Relaxed surfaces of ScB12 (Fm-3m)

Miller indices refer to the conventional cell with roughly a = 7.4 Å. A slab's termination, or an adsorbate's site, needn't be the most stable one. Unless it was free, the lattice is the bulk crystal's, which may come from another functional.

A (100) slab with B2Sc beyond the crystal's formula (86 B and 8 Sc atoms), relaxed in r2SCAN:
94
Lattice="5.2326 0 0 0 10.4652 0 0 0 28.506" pbc="T T F"
B 1.221 3.841 7.776
B 2.178 5.172 7.923
B 0.124 2.667 7.965
B 1.714 2.222 8.279
B 2.81 3.73 8.394
B 2.274 6.736 8.418
B 3.83 2.291 8.501
B 1.129 8.046 8.649
B 2.67 0.875 8.756
Sc 4.912 5.293 8.765
B 2.493 9.641 8.821
B 4.613 7.977 8.897
Sc 0.097 0.122 9.021
B 1.497 3.534 9.615
B 3.542 7.013 9.773
B 3.589 8.853 9.904
B 3.336 3.315 9.981
B 1.766 7.109 10.006
B 3.574 1.606 10.059
B 1.862 1.748 10.071
B 1.765 8.827 10.086
B 0.723 4.419 10.921
B 4.321 6.069 11.037
B 4.207 4.276 11.108
B 0.886 6.171 11.105
B 4.459 0.862 11.23
B 4.4 9.596 11.177
B 0.971 0.949 11.254
B 0.927 9.628 11.273
B 0.087 3.512 12.34
B 1.677 5.142 12.33
B 3.386 5.234 12.338
B 0.045 1.819 12.441
B 5.166 6.989 12.367
B 5.17 8.685 12.433
B 1.854 0.017 12.461
Sc 2.668 2.512 12.483
Sc 2.617 7.913 12.462
B 3.534 10.424 12.455
B 4.284 4.326 13.574
B 0.867 6.132 13.634
B 4.313 6.103 13.638
B 0.954 9.542 13.634
B 0.903 0.874 13.676
B 4.374 0.91 13.668
B 0.816 4.386 13.674
B 4.421 9.611 13.754
B 1.713 1.742 14.83
B 3.475 1.706 14.838
B 3.428 3.471 14.752
B 1.8 8.695 14.832
B 1.663 3.54 14.872
B 1.75 6.949 14.872
B 3.536 6.979 14.868
B 3.565 8.756 14.932
Sc 5.18 0.104 16.023
B 0.762 2.599 16.045
Sc 5.232 5.169 16.044
B 2.572 0.797 16.065
B 4.315 2.657 16.05
B 2.679 4.397 16.073
B 2.683 6.092 16.139
B 4.463 7.847 16.167
B 0.939 7.939 16.176
B 2.529 9.569 16.166
B 1.69 3.453 17.233
B 1.645 1.668 17.252
B 3.39 1.754 17.276
B 3.448 3.486 17.329
B 1.73 6.911 17.401
B 3.642 8.806 17.398
B 3.528 7.013 17.469
B 1.893 8.663 17.585
B 0.754 0.869 18.435
B 4.275 1.01 18.447
B 0.851 4.255 18.42
B 0.85 5.972 18.5
B 4.513 9.766 18.525
B 4.26 4.228 18.602
B 4.307 6.069 18.733
B 1.119 9.547 18.891
Sc 2.52 2.494 19.485
B 3.236 5.104 19.609
B 5.178 1.742 19.75
B 0.123 3.441 19.685
Sc 2.937 7.788 19.741
B 1.487 5.035 19.857
B 4.019 0.325 20.004
B 0.343 6.346 20.088
B 5.039 9.352 20.112
B 0.902 0.394 20.227
B 2.492 10.414 20.541
B 0.438 7.91 20.583
B 1.396 9.241 20.73

A (100) slab with Sc beyond the crystal's formula (84 B and 8 Sc atoms), relaxed in r2SCAN:
92
Lattice="5.2326 0 0 0 10.4652 0 0 0 28.506" pbc="T T F"
B 1.512 3.858 7.909
B 2.404 5.201 7.923
B 2.87 6.694 8.421
B 3.1 3.744 8.464
B 0.74 2.544 8.622
B 4.089 7.994 8.642
B 4.176 2.309 8.693
B 2.959 0.912 8.764
B 2.903 9.65 8.816
Sc 5.118 5.313 8.852
B 0.569 7.949 8.931
Sc 5.204 0.037 8.995
B 1.738 3.522 9.706
B 1.709 1.666 9.822
B 1.667 6.991 9.753
B 1.656 8.903 9.802
B 3.587 3.386 10.024
B 3.451 7.044 10.011
B 3.472 8.76 10.127
B 3.527 1.681 10.179
B 0.958 4.378 11.002
B 0.9 6.123 11.02
B 0.9 0.88 11.111
B 0.857 9.633 11.115
B 4.397 4.322 11.199
B 4.339 6.143 11.169
B 4.328 9.546 11.344
B 4.358 0.894 11.39
B 0.256 1.778 12.439
Sc 2.668 2.615 12.381
B 0.262 3.497 12.373
B 1.749 5.244 12.363
B 3.451 5.25 12.368
B 0.189 6.997 12.376
Sc 2.65 7.828 12.438
B 0.226 8.701 12.437
B 1.701 10.457 12.45
B 3.389 10.428 12.475
B 4.345 0.921 13.538
B 4.364 4.304 13.509
B 4.415 6.109 13.595
B 4.349 9.526 13.597
B 0.896 4.416 13.722
B 0.956 6.139 13.7
B 0.881 0.858 13.781
B 0.883 9.601 13.796
B 3.497 1.758 14.725
B 3.499 3.48 14.71
B 3.572 6.943 14.806
B 3.512 8.666 14.784
B 1.733 3.555 14.909
B 1.799 6.972 14.911
B 1.729 1.696 14.968
B 1.748 8.777 14.997
B 0.772 2.654 16.031
Sc 0.052 0.002 16.125
B 2.873 0.838 16.067
B 4.317 2.625 16.056
B 2.842 4.381 16.069
Sc 0.033 5.254 16.068
B 2.805 6.085 16.13
B 0.835 7.831 16.138
B 4.365 7.838 16.143
B 2.878 9.585 16.133
B 1.742 1.722 17.116
B 1.711 3.535 17.162
B 1.723 6.939 17.336
B 1.78 8.76 17.307
B 3.517 1.736 17.395
B 3.474 3.449 17.391
B 3.516 6.959 17.486
B 3.575 8.703 17.504
B 0.91 0.935 18.327
B 0.855 4.322 18.379
B 0.834 6.037 18.495
B 0.971 9.695 18.482
B 4.325 0.95 18.684
B 4.272 4.179 18.704
B 4.283 6.09 18.753
B 4.354 9.56 18.8
Sc 2.587 2.58 19.511
B 3.186 5.133 19.575
B 0.343 1.704 19.742
B 0.287 3.431 19.69
Sc 2.502 7.768 19.654
B 1.559 0.307 19.813
B 3.356 0.072 19.884
B 1.473 5.087 19.864
B 0.483 9.337 20.042
B 0.254 6.387 20.085
B 5.02 7.88 20.583
B 4.128 9.224 20.597

A (100) slab with B4Sc beyond the crystal's formula (88 B and 8 Sc atoms), relaxed in r2SCAN:
96
Lattice="5.2326 0 0 0 10.4652 0 0 0 28.506" pbc="T T F"
B 3.944 3.921 7.819
B 2.943 5.218 7.932
B 3.157 8.483 7.924
B 5.029 2.729 8.006
B 3.457 2.261 8.293
B 2.375 3.772 8.441
B 2.721 6.777 8.389
B 1.315 2.374 8.549
B 4.567 7.873 8.598
B 1.197 7.91 8.653
B 2.403 9.707 8.664
B 2.424 0.947 8.777
Sc 0.336 5.313 8.841
Sc 5.119 0.243 8.954
B 3.695 3.538 9.644
B 3.632 8.899 9.838
B 3.679 7.061 9.895
B 1.847 3.354 10.02
B 1.89 7.024 9.966
B 1.781 8.799 10.023
B 1.583 1.658 10.089
B 3.289 1.765 10.076
B 4.492 4.384 10.954
B 1.031 6.125 11.146
B 4.464 6.134 11.066
B 4.406 9.705 11.103
B 0.715 0.815 11.201
B 4.221 0.985 11.237
B 1.017 4.309 11.151
B 0.917 9.553 11.232
B 3.608 5.159 12.335
Sc 2.675 7.904 12.279
B 5.178 1.814 12.44
B 5.166 3.512 12.363
B 1.903 5.213 12.379
B 0.009 7.003 12.374
B 5.2 8.696 12.406
B 3.405 10.459 12.423
Sc 2.601 2.539 12.48
B 1.725 10.454 12.451
B 0.99 4.325 13.595
B 0.933 6.116 13.624
B 4.251 9.537 13.635
B 0.87 0.914 13.65
B 4.338 0.862 13.681
B 4.464 4.402 13.699
B 4.374 6.133 13.65
B 0.788 9.613 13.717
B 3.511 1.755 14.825
B 1.829 3.469 14.789
B 3.385 8.68 14.807
B 1.746 1.702 14.856
B 3.598 3.544 14.871
B 3.475 6.948 14.856
B 1.683 6.965 14.882
B 1.627 8.756 14.911
Sc 0.015 0.077 16.026
B 2.671 0.802 16.066
B 0.891 2.627 16.055
B 4.443 2.622 16.083
B 2.649 4.385 16.1
B 2.607 6.078 16.132
B 0.713 7.868 16.127
B 2.683 9.569 16.143
Sc 5.174 5.177 16.227
B 4.241 7.923 16.171
B 3.628 1.632 17.269
B 1.901 1.802 17.305
B 1.699 3.528 17.274
B 3.443 3.377 17.403
B 3.385 6.947 17.44
B 1.585 6.957 17.36
B 1.599 8.772 17.355
B 3.357 8.698 17.552
B 4.56 0.851 18.43
B 1.034 0.958 18.417
B 0.835 4.283 18.483
B 0.726 6.057 18.54
B 0.769 9.728 18.486
B 4.17 6.021 18.611
B 4.216 4.182 18.668
B 4.154 9.543 18.862
Sc 2.73 2.373 19.552
B 0.192 1.669 19.729
Sc 2.281 7.769 19.665
B 0.213 3.374 19.842
B 1.419 5.171 19.853
B 3.282 5.209 19.908
B 1.301 0.243 19.957
B 5.128 6.305 20.117
B 0.241 9.309 20.065
B 4.391 0.356 20.213
B 2.82 10.352 20.5
B 4.692 4.599 20.582
B 4.906 7.863 20.574
B 3.905 9.161 20.687

A (100) slab with B10Sc2 beyond the crystal's formula (82 B and 8 Sc atoms), relaxed in r2SCAN:
90
Lattice="5.2326 0 0 0 10.4652 0 0 0 28.506" pbc="T T F"
B 1.757 3.466 7.948
B 0.64 2.531 8.601
B 2.713 4.571 8.586
B 4.148 7.576 8.626
B 2.902 1.07 8.681
B 4.157 2.321 8.719
B 2.923 6.31 8.661
B 0.564 7.783 8.886
B 2.686 9.888 8.883
Sc 5.159 0.006 8.953
Sc 5.201 5.306 8.965
B 1.599 8.859 9.699
B 1.665 3.586 9.819
B 1.695 6.931 9.807
B 3.505 8.787 9.847
B 1.61 1.717 9.853
B 3.529 3.593 9.852
B 3.348 1.839 10.135
B 3.42 7.07 10.123
B 0.792 0.887 11.125
B 0.88 4.382 11.094
B 4.353 4.412 11.119
B 0.868 6.142 11.122
B 0.828 9.606 11.054
B 4.314 9.617 11.146
B 4.22 0.97 11.312
B 4.299 6.201 11.268
B 0.045 1.817 12.414
Sc 2.565 2.726 12.356
B 0.012 3.508 12.378
B 1.755 5.236 12.381
B 3.444 5.199 12.414
B 0.079 7.054 12.414
B 0.077 8.749 12.389
B 1.681 10.379 12.383
B 3.378 10.379 12.419
Sc 2.614 7.812 12.48
B 4.306 0.903 13.604
B 4.342 6.146 13.626
B 0.873 0.898 13.66
B 0.895 4.358 13.654
B 4.366 4.37 13.669
B 0.888 6.12 13.666
B 0.827 9.616 13.726
B 4.314 9.571 13.66
B 1.744 1.718 14.845
B 1.789 3.465 14.78
B 3.535 3.511 14.846
B 1.728 6.961 14.84
B 3.483 8.712 14.837
B 3.543 1.713 14.902
B 3.507 6.935 14.88
B 1.721 8.723 14.852
Sc 0.003 5.269 16.026
B 2.571 0.8 16.092
B 0.935 2.703 16.123
B 4.471 2.703 16.087
B 2.54 4.332 16.117
B 2.538 6.027 16.092
B 0.861 7.845 16.125
B 4.405 7.883 16.092
B 2.605 9.574 16.128
Sc 0.051 10.355 16.15
B 3.629 1.646 17.194
B 3.55 6.88 17.238
B 1.825 1.729 17.381
B 3.534 3.465 17.36
B 1.748 6.94 17.384
B 1.736 8.699 17.412
B 3.496 8.67 17.387
B 1.788 3.475 17.452
B 4.501 0.778 18.371
B 4.429 6.011 18.383
B 1.007 0.899 18.653
B 4.344 4.295 18.659
B 0.921 6.151 18.699
B 0.952 9.496 18.687
B 4.32 9.489 18.654
B 1.017 4.223 18.807
Sc 2.648 7.775 19.541
Sc 2.69 2.61 19.553
B 5.162 3.194 19.623
B 2.053 5.299 19.62
B 3.692 0.295 19.787
B 4.946 1.547 19.825
B 4.926 6.771 19.845
B 1.976 0.085 19.905
B 3.701 5.506 19.879
B 5.135 8.51 19.92
B 0.859 9.616 20.558

A (100) slab with B8Sc beyond the crystal's formula (44 B and 4 Sc atoms), relaxed in r2SCAN:
48
Lattice="5.2326 0 0 0 5.2326 0 0 0 28.506" pbc="T T F"
B 1.438 1.4 7.815
B 2.314 0.092 7.888
B 3.087 1.503 8.375
B 2.637 3.798 8.469
B 0.767 2.675 8.569
B 4.163 2.766 8.689
Sc 5.03 5.153 8.783
B 1.596 1.513 9.657
B 1.746 3.297 9.968
B 3.499 3.607 10
B 3.345 1.915 10.09
B 0.726 0.688 10.959
B 0.927 4.209 11.15
B 4.417 4.495 11.11
B 4.225 1.001 11.214
B 1.727 0.015 12.365
B 3.423 0.01 12.413
B 0.066 1.751 12.379
B 0.008 3.445 12.4
Sc 2.617 2.641 12.536
B 0.891 0.893 13.643
B 4.327 4.33 13.629
B 4.347 0.884 13.655
B 0.871 4.356 13.669
B 1.745 3.493 14.837
B 1.725 1.723 14.863
B 3.502 1.733 14.851
B 3.522 3.519 14.877
Sc 5.232 5.208 15.97
B 2.55 0.865 16.127
B 0.889 2.601 16.141
B 4.426 2.606 16.093
B 2.609 4.404 16.106
B 3.624 1.615 17.292
B 3.432 3.354 17.396
B 1.689 3.64 17.356
B 1.89 1.928 17.547
B 4.504 0.702 18.416
B 4.35 4.242 18.506
B 0.87 4.552 18.538
B 1.02 1.104 18.849
Sc 2.819 2.696 19.723
B 3.686 5.083 19.817
B 1.849 5.174 19.937
B 5.212 4.051 20.037
B 4.762 1.113 20.131
B 0.302 2.524 20.618
B 1.178 1.216 20.691

A (100) slab with B6Sc beyond the crystal's formula (42 B and 4 Sc atoms), relaxed in r2SCAN:
46
Lattice="5.2326 0 0 0 5.2326 0 0 0 28.506" pbc="T T F"
B 1.765 1.765 7.988
B 2.728 0.661 8.614
B 0.661 2.728 8.614
B 4.197 2.971 8.748
B 2.971 4.197 8.748
Sc 0.03 0.03 8.893
B 3.592 1.619 9.821
B 1.619 3.592 9.821
B 1.738 1.738 9.872
B 3.309 3.309 10.168
B 4.416 0.769 11.091
B 0.918 0.918 11.112
B 0.769 4.416 11.091
B 4.216 4.216 11.297
B 1.734 0.021 12.385
B 3.42 0.059 12.407
B 0.021 1.734 12.385
B 0.059 3.42 12.407
Sc 2.583 2.583 12.452
B 4.326 4.326 13.611
B 0.863 0.863 13.682
B 4.336 0.888 13.652
B 0.888 4.336 13.652
B 1.753 1.753 14.824
B 3.513 1.729 14.854
B 1.729 3.513 14.854
B 3.523 3.523 14.895
Sc 0.033 0.033 16.054
B 2.596 0.882 16.121
B 0.882 2.596 16.121
B 4.429 2.557 16.099
B 2.557 4.429 16.099
B 3.633 3.633 17.209
B 1.699 1.699 17.394
B 3.433 1.847 17.415
B 1.847 3.433 17.415
B 4.54 4.54 18.338
B 0.879 0.879 18.634
B 4.257 0.998 18.685
B 0.998 4.257 18.685
Sc 2.586 2.586 19.613
B 4.878 3.652 19.758
B 3.652 4.878 19.758
B 5.121 1.955 19.892
B 1.955 5.121 19.892
B 0.851 0.851 20.518
